Relaxed structures: P4/mmm TiAl(110) on P63/mmc BaAgP(10-10)

5 cells of TiAl(110) on 2 of BaAgP(10-10), with [2-21] along [0001]; the film is strained by +0.2% and −1.6% in the plane and +0.8% along its normal. The learned potential PET-MAD placed the film on the substrate, for up to three pairs of terminations. DFT then relaxed up to 6 Å on each side of the interface, with the rest of the substrate held and the rest of the film rigid, and the same atoms of each slab alone.

The interface (24 Ag, 30 Al, 24 Ba, 24 P and 30 Ti atoms), relaxed in r2SCAN+rVV10:
132
Lattice="0 8.8647 0 -8.9675 0 0 0 0 50.4" pbc="T T F"
Ag -6.724 6.646 7.42
Ag -2.241 6.646 7.42
P -8.966 6.645 8.385
P -4.482 6.645 8.385
Ba -6.721 0.033 9.7
Ba -2.237 0.033 9.7
Ba -6.726 4.402 9.701
Ba -2.243 4.402 9.701
P -4.483 2.22 10.925
P 0 2.22 10.925
Ag -4.485 6.648 10.959
Ag -0.002 6.648 10.959
P -6.727 6.653 12.228
P -2.243 6.653 12.228
Ag -6.721 2.215 12.276
Ag -2.237 2.215 12.276
Ba -4.484 0 13.554
Ba 0 0 13.554
Ba -4.484 4.432 13.554
Ba 0 4.432 13.554
P -6.726 2.216 14.849
P -2.242 2.216 14.849
Ag -6.726 6.649 14.849
Ag -2.242 6.649 14.849
Ag -4.484 2.216 16.143
Ag 0 2.216 16.143
P -4.484 6.649 16.143
P 0 6.649 16.143
Ba -6.726 0 17.437
Ba -2.242 0 17.437
Ba -6.726 4.432 17.437
Ba -2.242 4.432 17.437
P -4.484 2.216 18.732
P 0 2.216 18.732
Ag -4.484 6.649 18.732
Ag 0 6.649 18.732
Ag -6.726 2.216 20.026
Ag -2.242 2.216 20.026
P -6.726 6.649 20.026
P -2.242 6.649 20.026
Ba -4.484 0 21.32
Ba 0 0 21.32
Ba -4.484 4.432 21.32
Ba 0 4.432 21.32
P -6.726 2.216 22.615
P -2.242 2.216 22.615
Ag -6.726 6.649 22.615
Ag -2.242 6.649 22.615
Ag -4.484 2.216 23.909
Ag 0 2.216 23.909
P -4.484 6.649 23.909
P 0 6.649 23.909
Ba -6.726 0 25.203
Ba -2.242 0 25.203
Ba -6.726 4.432 25.203
Ba -2.242 4.432 25.203
P -4.485 2.218 26.542
P -0.001 2.218 26.537
Ag -4.484 6.657 26.454
Ag -0.002 6.659 26.471
Ag -6.73 2.169 27.733
Ag -2.241 2.248 27.735
P -6.734 6.653 27.768
P -2.238 6.655 27.768
Ba -8.932 4.595 29.126
Ba -4.463 4.609 29.082
Ba -4.521 8.636 29.148
Ba -0.049 8.727 29.169
P -6.722 1.974 30.227
P -2.236 2.457 30.236
Ag -4.476 2.219 31.186
Ag -8.955 2.279 31.334
Ti -6.907 1.432 32.793
Ti -2.041 3.168 32.784
Al -2.725 5.891 33.038
Al -0.863 0.51 33.079
Al -8.089 4.093 33.061
Ti -5.353 4.92 33.146
Ti -8.956 6.737 33.094
Al -6.221 7.596 33.053
Ti -3.596 8.583 33.142
Al -4.478 2.322 33.553
Al -8.959 2.31 34.931
Ti -0.87 4.944 35.048
Al -7.168 5.885 35.03
Al -1.78 7.599 35.029
Al -5.411 0.508 35.105
Ti -2.568 1.394 35.124
Ti -6.384 3.229 35.125
Al -3.535 4.12 35.103
Ti -4.472 6.744 35.11
Ti -8.078 8.54 35.053
Al -4.474 2.312 37.039
Al -0.872 0.526 37.078
Ti -7.196 1.439 37.099
Ti -1.753 3.185 37.099
Al -8.078 4.097 37.077
Ti -5.403 4.989 37.093
Al -2.671 5.849 37.063
Ti -8.957 6.743 37.08
Al -6.277 7.639 37.064
Ti -3.546 8.499 37.093
Al -5.371 0.54 39.061
Ti -2.68 1.424 39.059
Al -8.958 2.313 39.061
Ti -6.267 3.197 39.059
Al -3.578 4.086 39.061
Ti -0.887 4.97 39.059
Al -7.165 5.859 39.061
Ti -4.474 6.743 39.059
Al -1.784 7.632 39.061
Ti -8.061 8.516 39.059
Ti -7.165 1.426 41.041
Ti -1.785 3.199 41.041
Ti -5.372 4.972 41.041
Ti -8.959 6.745 41.041
Ti -3.578 8.518 41.041
Al -0.888 0.541 41.078
Al -4.476 2.314 41.078
Al -8.062 4.087 41.078
Al -2.682 5.86 41.078
Al -6.269 7.633 41.078
Al -5.375 0.539 43.022
Ti -2.687 1.424 43.028
Al -8.962 2.312 43.022
Ti -6.274 3.197 43.028
Al -3.582 4.085 43.022
Ti -0.894 4.97 43.028
Al -7.169 5.858 43.022
Ti -4.481 6.743 43.028
Al -1.788 7.631 43.022
Ti -8.068 8.516 43.028

The strained slab of P4/mmm TiAl(110) alone (30 Al and 30 Ti atoms), relaxed in r2SCAN+rVV10:
60
Lattice="0 8.8647 0 -8.9675 0 0 0 0 23.04" pbc="T T F"
Al -0.891 0.541 6.549
Al -4.478 2.314 6.548
Al -8.064 4.087 6.549
Al -2.684 5.859 6.548
Al -6.271 7.632 6.548
Ti -7.168 1.427 6.578
Ti -1.787 3.2 6.578
Ti -5.374 4.973 6.578
Ti -8.962 6.745 6.578
Ti -3.581 8.518 6.578
Al -5.374 0.541 8.494
Al -8.961 2.314 8.494
Al -3.581 4.087 8.494
Al -7.168 5.86 8.494
Al -1.787 7.633 8.494
Ti -2.684 1.428 8.554
Ti -6.271 3.2 8.554
Ti -0.89 4.973 8.554
Ti -4.477 6.746 8.554
Ti -8.064 8.519 8.554
Al -0.89 0.541 10.519
Ti -7.167 1.428 10.537
Al -4.477 2.314 10.519
Ti -1.786 3.201 10.537
Al -8.064 4.087 10.519
Ti -5.374 4.973 10.537
Al -2.683 5.86 10.519
Ti -8.96 6.746 10.537
Al -6.27 7.633 10.519
Ti -3.58 8.519 10.537
Al -5.373 0.542 12.506
Ti -2.682 1.427 12.503
Al -8.96 2.315 12.506
Ti -6.269 3.2 12.503
Al -3.58 4.088 12.506
Ti -0.889 4.973 12.503
Al -7.167 5.861 12.506
Ti -4.476 6.746 12.503
Al -1.786 7.634 12.506
Ti -8.063 8.519 12.503
Al -0.89 0.543 14.523
Ti -7.167 1.429 14.485
Al -4.478 2.316 14.523
Ti -1.787 3.202 14.485
Al -8.064 4.089 14.523
Ti -5.374 4.975 14.485
Al -2.684 5.862 14.523
Ti -8.961 6.747 14.485
Al -6.271 7.635 14.523
Ti -3.58 8.52 14.485
Al -5.377 0.542 16.466
Ti -2.689 1.427 16.473
Al -8.964 2.315 16.466
Ti -6.276 3.2 16.473
Al -3.584 4.088 16.466
Ti -0.896 4.973 16.473
Al -7.171 5.861 16.466
Ti -4.483 6.745 16.473
Al -1.79 7.634 16.466
Ti -8.07 8.518 16.473
